Relaxed structures: P63/mmc PtSn(10-11) on Im-3m Mo(110)

3 cells of PtSn(10-11) on 12 of Mo(110), with [2-1-1-3] along [3-31]; the film is strained by +4.1% and −0.1% in the plane and −1.7% along its normal. The learned potential PET-MAD placed the film on the substrate, for up to three pairs of terminations. DFT then relaxed up to 6 Å on each side of the interface, with the rest of the substrate held and the rest of the film rigid, and the same atoms of each slab alone.

The interface (72 Mo, 24 Pt and 24 Sn atoms), relaxed in r2SCAN+rVV10:
120
Lattice="-4.5449 5.142 0 -7.2719 -10.284 0 0 0 35.84" pbc="T T F"
Mo -6.364 -8.996 6.633
Mo -10 -6.425 6.633
Mo -7.273 -6.425 6.633
Mo -4.546 -6.425 6.633
Mo -8.182 -3.854 6.633
Mo -5.455 -3.854 6.633
Mo -2.728 -3.854 6.633
Mo -6.364 -1.283 6.633
Mo -3.637 -1.283 6.633
Mo -0.91 -1.283 6.633
Mo -4.546 1.288 6.633
Mo -1.819 1.288 6.633
Mo -8.181 -7.713 8.753
Mo -5.454 -7.713 8.753
Mo -9.09 -5.142 8.753
Mo -6.363 -5.142 8.753
Mo -3.636 -5.142 8.753
Mo -7.272 -2.571 8.753
Mo -4.545 -2.571 8.753
Mo -1.818 -2.571 8.753
Mo -5.454 0 8.753
Mo -2.727 0 8.753
Mo 0 0 8.753
Mo -3.636 2.571 8.753
Mo -6.363 -8.998 10.979
Mo -9.999 -6.428 10.979
Mo -7.272 -6.428 10.979
Mo -4.545 -6.428 10.979
Mo -8.181 -3.857 10.979
Mo -5.454 -3.857 10.979
Mo -2.727 -3.857 10.979
Mo -6.363 -1.286 10.979
Mo -3.636 -1.286 10.979
Mo -0.909 -1.286 10.979
Mo -4.545 1.285 10.979
Mo -1.818 1.285 10.979
Mo -8.185 -7.715 13.207
Mo -5.457 -7.717 13.213
Mo -11.813 -5.143 13.218
Mo -9.085 -5.147 13.206
Mo -6.36 -5.144 13.213
Mo -7.279 -2.569 13.204
Mo -4.541 -2.567 13.197
Mo -1.822 -2.569 13.21
Mo -8.179 -0.002 13.193
Mo -5.451 0.004 13.204
Mo -2.72 0.002 13.205
Mo -3.64 2.575 13.211
Mo -10.014 -6.437 15.426
Mo -7.252 -6.405 15.439
Mo -10.9 -3.861 15.427
Mo -8.18 -3.853 15.43
Mo -5.442 -3.884 15.399
Mo -6.367 -1.277 15.38
Mo -3.637 -1.28 15.427
Mo -7.269 1.274 15.416
Mo -4.558 1.265 15.408
Mo -1.801 1.288 15.428
Mo -4.556 -6.42 15.461
Mo -0.919 -1.281 15.454
Mo -8.134 -7.629 17.518
Mo -4.585 -2.621 17.516
Mo -7.196 -2.526 17.491
Mo -11.763 -5.125 17.633
Mo -9.086 -5.144 17.6
Mo -1.856 -2.624 17.641
Mo -5.467 -0.029 17.605
Mo -2.694 0.044 17.623
Mo -3.715 2.466 17.554
Mo -5.452 -7.698 17.683
Mo -6.351 -5.121 17.707
Mo -8.17 0.001 17.68
Pt -10.123 -6.66 19.643
Pt -8.102 -3.601 19.627
Pt -3.998 -1.186 19.659
Pt -8.337 -8.847 19.783
Sn -0.951 -1.276 19.971
Pt -4.918 -6.297 20.088
Pt -5.888 0.905 20.081
Sn -3.956 -3.769 20.202
Sn -7.569 -6.119 20.288
Sn -6.624 -1.615 20.577
Sn -10.483 -3.785 20.713
Sn -3.391 1.107 20.902
Pt -6.099 -4.169 21.814
Pt -2.269 -2.341 21.947
Pt -9.677 -5.877 22.212
Sn -5.02 -6.329 23.026
Sn -5.73 0.616 23.084
Sn -8.882 -8.127 23.249
Pt -6.899 -1.875 23.306
Pt -3.056 -0.156 23.331
Pt -6.292 -8.8 23.416
Sn -4.35 -2.703 23.528
Sn -4.887 4.123 23.468
Sn -8.104 -4.299 23.602
Pt -7.223 -6.638 24.817
Pt -7.829 0.218 24.817
Pt -3.89 1.932 24.817
Sn -10.812 -3.741 26.096
Sn -6.873 -2.027 26.096
Sn -2.934 -0.313 26.096
Pt -8.144 -4.497 26.248
Pt -4.205 -2.782 26.248
Pt -4.811 4.073 26.248
Sn -9.409 -6.986 26.462
Sn -5.47 -5.272 26.462
Sn -6.076 1.584 26.462
Pt -9.036 -2.44 27.819
Pt -5.097 -0.726 27.819
Pt -1.159 0.988 27.819
Sn -8.078 -4.682 29.001
Sn -4.139 -2.968 29.001
Sn -4.745 3.888 29.001
Pt -9.416 -6.997 29.1
Pt -5.478 -5.283 29.1
Pt -6.083 1.573 29.1
Sn -6.766 -7.722 29.293
Sn -7.372 -0.866 29.293
Sn -3.433 0.848 29.293

The strained slab of P63/mmc PtSn(10-11) alone (24 Pt and 24 Sn atoms), relaxed in r2SCAN+rVV10:
48
Lattice="-4.5449 5.142 0 -7.2719 -10.284 0 0 0 24" pbc="T T F"
Sn -1.79 -2.13 6.813
Pt -4.393 -1.515 7.329
Sn -7.501 -5.765 7.975
Sn -3.908 -3.887 8.19
Sn -11.278 -4.485 8.256
Pt -5.853 0.66 8.303
Sn -6.837 -1.847 8.392
Pt -4.243 3.058 8.4
Pt -8.746 -8.002 8.529
Pt -4.942 -6.266 8.474
Sn -3.185 0.325 8.681
Pt -8.799 -3.66 8.829
Pt -2.136 -2.305 9.803
Pt -6.017 -4.116 9.851
Pt -9.795 -5.929 10.034
Sn -5.689 0.566 11.014
Sn -5.028 -6.369 11.11
Sn -8.91 -8.169 11.161
Pt -6.287 -8.842 11.291
Pt -6.847 -1.912 11.251
Pt -2.995 -0.243 11.329
Sn -4.235 -2.732 11.424
Sn -4.85 4.075 11.388
Sn -8.161 -4.371 11.493
Pt -7.239 -6.686 12.736
Pt -7.845 0.17 12.736
Pt -3.906 1.884 12.736
Sn -10.828 -3.789 14.016
Sn -6.889 -2.075 14.016
Sn -2.95 -0.361 14.016
Pt -8.159 -4.544 14.167
Pt -4.22 -2.83 14.167
Pt -4.826 4.026 14.167
Sn -9.425 -7.034 14.382
Sn -5.486 -5.32 14.382
Sn -6.092 1.536 14.382
Pt -9.052 -2.488 15.738
Pt -5.113 -0.774 15.738
Pt -1.174 0.94 15.738
Sn -8.093 -4.73 16.92
Sn -4.154 -3.016 16.92
Sn -4.76 3.84 16.92
Pt -9.432 -7.045 17.019
Pt -5.493 -5.331 17.019
Pt -6.099 1.525 17.019
Sn -6.782 -7.77 17.212
Sn -7.388 -0.914 17.212
Sn -3.449 0.8 17.212

The interface (72 Mo, 24 Pt and 24 Sn atoms), relaxed in r2SCAN+rVV10:
120
Lattice="-4.5449 5.142 0 -7.2719 -10.284 0 0 0 38.4" pbc="T T F"
Mo -6.364 -8.996 7.605
Mo -10 -6.425 7.605
Mo -7.273 -6.425 7.605
Mo -4.546 -6.425 7.605
Mo -8.182 -3.854 7.605
Mo -5.455 -3.854 7.605
Mo -2.728 -3.854 7.605
Mo -6.364 -1.283 7.605
Mo -3.637 -1.283 7.605
Mo -0.91 -1.283 7.605
Mo -4.546 1.288 7.605
Mo -1.819 1.288 7.605
Mo -8.181 -7.713 9.725
Mo -5.454 -7.713 9.725
Mo -9.09 -5.142 9.725
Mo -6.363 -5.142 9.725
Mo -3.636 -5.142 9.725
Mo -7.272 -2.571 9.725
Mo -4.545 -2.571 9.725
Mo -1.818 -2.571 9.725
Mo -5.454 0 9.725
Mo -2.727 0 9.725
Mo 0 0 9.725
Mo -3.636 2.571 9.725
Mo -6.363 -8.998 11.951
Mo -9.999 -6.428 11.951
Mo -7.272 -6.428 11.951
Mo -4.545 -6.428 11.951
Mo -8.181 -3.857 11.951
Mo -5.454 -3.857 11.951
Mo -2.727 -3.857 11.951
Mo -6.363 -1.286 11.951
Mo -3.636 -1.286 11.951
Mo -0.909 -1.286 11.951
Mo -4.545 1.285 11.951
Mo -1.818 1.285 11.951
Mo -8.177 -7.705 14.174
Mo -9.093 -5.137 14.177
Mo -6.365 -5.126 14.179
Mo -3.638 -5.133 14.182
Mo -9.991 -2.572 14.172
Mo -7.271 -2.57 14.181
Mo -4.546 -2.565 14.181
Mo -1.82 -2.567 14.178
Mo -5.458 0.004 14.18
Mo -2.722 -0.002 14.176
Mo -3.633 2.571 14.174
Mo -4.542 5.139 14.177
Mo -6.382 -9.011 16.379
Mo -9.988 -6.429 16.401
Mo -7.259 -6.415 16.369
Mo -4.57 -6.411 16.381
Mo -8.173 -3.852 16.41
Mo -5.456 -3.851 16.442
Mo -2.761 -3.833 16.408
Mo -6.366 -1.284 16.393
Mo -3.623 -1.288 16.405
Mo -4.538 1.305 16.361
Mo -1.802 1.294 16.383
Mo -5.459 3.84 16.404
Mo -5.494 0.07 18.444
Mo -5.503 -7.705 18.505
Mo -7.307 -2.523 18.548
Mo -2.725 -0.003 18.543
Mo -8.156 -7.643 18.575
Mo -9.082 -5.173 18.554
Mo -3.633 -5.129 18.61
Mo -3.614 2.524 18.558
Mo -4.541 5.132 18.56
Mo -6.348 -5.077 18.691
Mo -4.556 -2.526 18.696
Mo -6.344 2.559 18.651
Pt -10.504 -4.5 20.859
Sn -1.489 1.244 20.883
Pt -6.407 -3.162 20.979
Sn -9.098 -2.078 20.962
Pt -2.63 -1.333 20.962
Sn -5.298 -0.636 21.02
Sn -7.934 -5.433 21.127
Sn -3.746 -3.803 21.145
Sn -4.517 3.285 21.108
Pt -6.964 -7.616 22.438
Pt -3.592 0.931 22.486
Pt -7.453 -0.857 22.605
Sn -10.512 -4.742 23.622
Sn -6.524 -3.115 23.723
Sn -2.619 -1.329 23.691
Pt -7.876 -5.502 23.894
Pt -3.877 -3.793 23.897
Pt -4.495 3.093 23.865
Sn -9.109 -7.965 24.101
Sn -5.204 -6.284 24.102
Sn -5.742 0.616 24.127
Pt -0.861 0.045 25.346
Pt -8.743 -3.396 25.363
Pt -4.793 -1.693 25.379
Sn -7.775 -5.647 26.636
Sn -3.836 -3.933 26.636
Sn -4.442 2.923 26.636
Pt -9.047 -8.117 26.808
Pt -5.108 -6.402 26.808
Pt -5.714 0.453 26.808
Sn -6.384 -8.865 26.993
Sn -6.99 -2.009 26.993
Sn -3.051 -0.295 26.993
Pt -9.971 -5.979 28.243
Pt -6.032 -4.265 28.243
Pt -2.094 -2.551 28.243
Sn -9.001 -8.254 29.536
Sn -5.062 -6.54 29.536
Sn -5.668 0.316 29.536
Pt -10.883 -3.849 29.673
Pt -6.944 -2.135 29.673
Pt -3.005 -0.421 29.673
Sn -8.254 -4.518 29.987
Sn -4.316 -2.804 29.987
Sn -4.921 4.052 29.987
Pt -7.314 -6.745 30.838
Pt -7.92 0.111 30.838
Pt -3.981 1.825 30.838

The strained slab of P63/mmc PtSn(10-11) alone (24 Pt and 24 Sn atoms), relaxed in r2SCAN+rVV10:
48
Lattice="-4.5449 5.142 0 -7.2719 -10.284 0 0 0 23.04" pbc="T T F"
Sn -9.259 -2.237 6.466
Sn -5.32 -0.522 6.467
Sn -1.381 1.191 6.466
Sn -7.93 -5.312 6.836
Pt -10.536 -4.691 6.77
Sn -3.992 -3.598 6.836
Pt -6.598 -2.976 6.77
Pt -2.659 -1.262 6.77
Sn -4.598 3.258 6.836
Pt -6.971 -7.563 8.026
Pt -7.578 -0.708 8.025
Pt -3.639 1.007 8.026
Sn -10.548 -4.72 9.393
Sn -6.609 -3.006 9.393
Sn -2.67 -1.292 9.393
Pt -7.875 -5.497 9.583
Pt -3.936 -3.783 9.583
Pt -4.542 3.073 9.583
Sn -9.146 -7.951 9.721
Sn -5.207 -6.237 9.721
Sn -5.813 0.619 9.721
Pt -8.792 -3.353 11.025
Pt -4.853 -1.639 11.025
Pt -0.914 0.075 11.025
Sn -7.829 -5.599 12.302
Sn -3.89 -3.885 12.302
Sn -4.496 2.971 12.302
Pt -9.101 -8.068 12.474
Pt -5.162 -6.354 12.474
Pt -5.768 0.502 12.474
Sn -6.438 -8.816 12.658
Sn -7.044 -1.96 12.658
Sn -3.105 -0.246 12.658
Pt -10.026 -5.931 13.909
Pt -6.087 -4.217 13.909
Pt -2.148 -2.503 13.909
Sn -9.056 -8.206 15.202
Sn -5.117 -6.492 15.202
Sn -5.723 0.364 15.202
Pt -6.393 -8.943 15.339
Pt -6.999 -2.087 15.339
Pt -3.06 -0.373 15.339
Sn -8.309 -4.469 15.652
Sn -4.37 -2.755 15.652
Sn -4.976 4.1 15.652
Pt -7.368 -6.696 16.504
Pt -7.974 0.16 16.504
Pt -4.035 1.874 16.504
